Relaxed surfaces of Pd2Zr2Hf (P4/nmm)

Miller indices refer to the conventional cell with roughly a = 3.3 Å, c = 17.3 Å. A slab's termination, or an adsorbate's site, needn't be the most stable one. Unless it was free, the lattice is the bulk crystal's, which may come from another functional.

A (110) slab (8 Hf, 16 Pd and 16 Zr atoms), relaxed in r2SCAN:
40
Lattice="4.7573 0 0 0 16.9727 0 0 0 22.136" pbc="T T F"
Pd 0 0.901 7.436
Pd 2.379 16.072 7.436
Zr 2.379 2.074 7.56
Hf 0 4.213 7.648
Pd 2.379 5.769 7.615
Pd 0 11.204 7.615
Hf 2.379 12.76 7.648
Zr 0 14.899 7.56
Zr 0 7.404 7.659
Zr 2.379 9.569 7.659
Pd 2.379 0.787 9.837
Hf 2.379 4.104 9.849
Hf 0 12.869 9.849
Pd 0 16.186 9.837
Zr 0 2.175 9.87
Pd 0 5.746 9.889
Zr 2.379 7.483 9.872
Zr 0 9.489 9.872
Pd 2.379 11.227 9.889
Zr 2.379 14.797 9.87
Pd 2.379 5.746 12.247
Pd 0 11.227 12.247
Pd 0 0.787 12.299
Zr 2.379 2.175 12.266
Hf 0 4.104 12.287
Zr 0 7.483 12.264
Zr 2.379 9.489 12.264
Hf 2.379 12.869 12.287
Zr 0 14.797 12.266
Pd 2.379 16.186 12.299
Hf 2.379 4.213 14.488
Pd 0 5.769 14.521
Zr 2.379 7.404 14.477
Zr 0 9.569 14.477
Pd 2.379 11.204 14.521
Hf 0 12.76 14.488
Zr 0 2.074 14.576
Zr 2.379 14.899 14.576
Pd 2.379 0.901 14.7
Pd 0 16.072 14.7

A (110) slab with H added as an adsorbate (1 H, 16 Hf, 32 Pd and 32 Zr atoms), relaxed in r2SCAN with the first 40 atoms held:
81
Lattice="9.5146 0 0 0 16.9727 0 0 0 22.136" pbc="T T F"
Pd 0 0.901 6.186
Pd 4.757 0.901 6.186
Pd 2.379 16.072 6.186
Pd 7.136 16.072 6.186
Zr 2.379 2.074 6.31
Zr 7.136 2.074 6.31
Zr 0 14.899 6.31
Zr 4.757 14.899 6.31
Hf 0 4.213 6.398
Hf 4.757 4.213 6.398
Pd 2.379 5.769 6.365
Pd 7.136 5.769 6.365
Zr 0 7.404 6.409
Zr 4.757 7.404 6.409
Zr 2.379 9.569 6.409
Zr 7.136 9.569 6.409
Pd 0 11.204 6.365
Pd 4.757 11.204 6.365
Hf 2.379 12.76 6.398
Hf 7.136 12.76 6.398
Pd 2.379 0.787 8.587
Pd 7.136 0.787 8.587
Zr 0 2.175 8.62
Zr 4.757 2.175 8.62
Hf 2.379 4.104 8.599
Hf 7.136 4.104 8.599
Pd 0 5.746 8.639
Pd 4.757 5.746 8.639
Zr 2.379 7.483 8.622
Zr 7.136 7.483 8.622
Zr 0 9.489 8.622
Zr 4.757 9.489 8.622
Pd 2.379 11.227 8.639
Pd 7.136 11.227 8.639
Hf 0 12.869 8.599
Hf 4.757 12.869 8.599
Zr 2.379 14.797 8.62
Zr 7.136 14.797 8.62
Pd 0 16.186 8.587
Pd 4.757 16.186 8.587
Pd 0.003 0.788 11.045
Pd 4.756 0.785 11.049
Zr 2.382 2.178 11.013
Zr 7.137 2.171 11.015
Hf 4.766 4.107 11.032
Hf 9.513 4.1 11.03
Pd 2.373 5.743 10.995
Pd 7.159 5.788 11.003
Zr 0.002 7.497 11.018
Zr 4.763 7.473 11.012
Zr 2.373 9.5 11.012
Zr 7.134 9.475 11.018
Pd 4.763 11.23 10.995
Pd 9.492 11.185 11.003
Hf 2.37 12.866 11.032
Hf 7.137 12.873 11.03
Zr 4.754 14.795 11.013
Zr 9.513 14.801 11.015
Pd 2.38 16.188 11.049
Pd 7.133 16.185 11.045
Hf 2.39 4.203 13.236
Hf 7.133 4.226 13.222
Pd 0.023 5.738 13.228
Zr 2.386 7.401 13.209
Zr 4.75 9.572 13.209
Pd 7.113 11.235 13.228
Hf 0.003 12.746 13.222
Hf 4.746 12.77 13.236
Zr 4.763 2.075 13.326
Zr 9.512 2.076 13.325
Pd 4.764 5.766 13.273
Zr 7.147 7.468 13.325
Zr 9.504 9.505 13.325
Pd 2.372 11.206 13.273
Zr 2.373 14.897 13.326
Zr 7.138 14.896 13.325
Pd 2.381 0.905 13.443
Pd 7.136 0.89 13.441
Pd 0 16.083 13.441
Pd 4.755 16.067 13.443
H 8.325 8.486 14.595

A (110) slab with H added as an adsorbate (1 H, 16 Hf, 32 Pd and 32 Zr atoms), relaxed in r2SCAN with the first 40 atoms held:
81
Lattice="9.5146 0 0 0 16.9727 0 0 0 22.136" pbc="T T F"
Pd 0 0.901 6.186
Pd 4.757 0.901 6.186
Pd 2.379 16.072 6.186
Pd 7.136 16.072 6.186
Zr 2.379 2.074 6.31
Zr 7.136 2.074 6.31
Zr 0 14.899 6.31
Zr 4.757 14.899 6.31
Hf 0 4.213 6.398
Hf 4.757 4.213 6.398
Pd 2.379 5.769 6.365
Pd 7.136 5.769 6.365
Zr 0 7.404 6.409
Zr 4.757 7.404 6.409
Zr 2.379 9.569 6.409
Zr 7.136 9.569 6.409
Pd 0 11.204 6.365
Pd 4.757 11.204 6.365
Hf 2.379 12.76 6.398
Hf 7.136 12.76 6.398
Pd 2.379 0.787 8.587
Pd 7.136 0.787 8.587
Zr 0 2.175 8.62
Zr 4.757 2.175 8.62
Hf 2.379 4.104 8.599
Hf 7.136 4.104 8.599
Pd 0 5.746 8.639
Pd 4.757 5.746 8.639
Zr 2.379 7.483 8.622
Zr 7.136 7.483 8.622
Zr 0 9.489 8.622
Zr 4.757 9.489 8.622
Pd 2.379 11.227 8.639
Pd 7.136 11.227 8.639
Hf 0 12.869 8.599
Hf 4.757 12.869 8.599
Zr 2.379 14.797 8.62
Zr 7.136 14.797 8.62
Pd 0 16.186 8.587
Pd 4.757 16.186 8.587
Pd 4.758 0.784 11.042
Zr 2.381 2.182 11.017
Zr 7.144 2.17 11.027
Hf 4.752 4.109 11.041
Hf 9.513 4.104 11.036
Pd 2.367 5.719 10.988
Pd 7.135 5.756 11
Zr 4.751 7.484 11.009
Zr 9.51 7.487 11
Zr 2.376 9.492 11.011
Zr 7.13 9.486 11.012
Pd -0.001 11.222 11
Pd 4.757 11.225 10.988
Hf 2.38 12.867 11.032
Hf 7.141 12.869 11.035
Zr 0.001 14.804 11.019
Zr 4.763 14.797 11.018
Pd 2.381 16.167 11.017
Pd 0.008 0.803 11.085
Pd 7.14 16.193 11.051
Hf 7.118 4.208 13.224
Pd 9.451 5.852 13.195
Zr 2.387 7.382 13.202
Zr 7.1 7.425 13.244
Zr 0.005 9.559 13.227
Zr 4.745 9.582 13.225
Hf 0.002 12.759 13.235
Hf 4.77 12.761 13.234
Zr 4.761 2.06 13.317
Hf 2.337 4.168 13.321
Pd 4.752 5.762 13.267
Pd 2.376 11.218 13.269
Pd 7.142 11.191 13.269
Zr 2.385 14.884 13.321
Zr 7.152 14.898 13.326
Pd 2.409 0.797 13.366
Zr 0.075 2.133 13.432
Pd 7.175 0.938 13.461
Pd 0.009 16.07 13.462
Pd 4.782 16.058 13.453
H 1.149 3.349 14.657

A (110) slab with H added as an adsorbate (1 H, 16 Hf, 32 Pd and 32 Zr atoms), relaxed in r2SCAN with the first 40 atoms held:
81
Lattice="9.5146 0 0 0 16.9727 0 0 0 22.136" pbc="T T F"
Pd 0 0.901 6.186
Pd 4.757 0.901 6.186
Pd 2.379 16.072 6.186
Pd 7.136 16.072 6.186
Zr 2.379 2.074 6.31
Zr 7.136 2.074 6.31
Zr 0 14.899 6.31
Zr 4.757 14.899 6.31
Hf 0 4.213 6.398
Hf 4.757 4.213 6.398
Pd 2.379 5.769 6.365
Pd 7.136 5.769 6.365
Zr 0 7.404 6.409
Zr 4.757 7.404 6.409
Zr 2.379 9.569 6.409
Zr 7.136 9.569 6.409
Pd 0 11.204 6.365
Pd 4.757 11.204 6.365
Hf 2.379 12.76 6.398
Hf 7.136 12.76 6.398
Pd 2.379 0.787 8.587
Pd 7.136 0.787 8.587
Zr 0 2.175 8.62
Zr 4.757 2.175 8.62
Hf 2.379 4.104 8.599
Hf 7.136 4.104 8.599
Pd 0 5.746 8.639
Pd 4.757 5.746 8.639
Zr 2.379 7.483 8.622
Zr 7.136 7.483 8.622
Zr 0 9.489 8.622
Zr 4.757 9.489 8.622
Pd 2.379 11.227 8.639
Pd 7.136 11.227 8.639
Hf 0 12.869 8.599
Hf 4.757 12.869 8.599
Zr 2.379 14.797 8.62
Zr 7.136 14.797 8.62
Pd 0 16.186 8.587
Pd 4.757 16.186 8.587
Pd 0 11.227 10.876
Pd 4.757 0.781 11.034
Zr 2.38 2.183 11.018
Zr 7.134 2.183 11.018
Hf 0 4.125 11.003
Hf 4.757 4.097 11.028
Pd 2.423 5.793 10.974
Pd 7.092 5.793 10.974
Zr 0 7.526 10.957
Zr 2.404 9.465 11.029
Zr 7.11 9.465 11.029
Hf 2.381 12.862 11.037
Hf 7.133 12.862 11.037
Zr 0 14.803 11.015
Zr 4.757 14.797 11.019
Pd 2.375 16.189 11.043
Pd 7.14 16.189 11.043
Pd 0 0.81 11.074
Zr 4.757 7.426 11.079
Pd 4.757 11.216 11.096
Hf 2.477 4.238 13.231
Hf 7.038 4.238 13.231
Zr 0 9.679 13.202
Hf 0 12.774 13.226
Zr 4.757 2.05 13.316
Pd 4.757 5.87 13.272
Zr 1.949 7.404 13.323
Zr 7.566 7.404 13.323
Zr 4.757 9.449 13.251
Pd 2.458 11.221 13.256
Pd 7.057 11.221 13.256
Hf 4.757 12.774 13.262
Zr 2.373 14.906 13.324
Zr 7.141 14.906 13.324
Pd 2.36 0.901 13.443
Pd 7.155 0.901 13.443
Zr 0 2.127 13.356
Pd 0 5.341 13.351
Pd 0 16.08 13.448
Pd 4.757 16.074 13.452
H 0 8 14.368
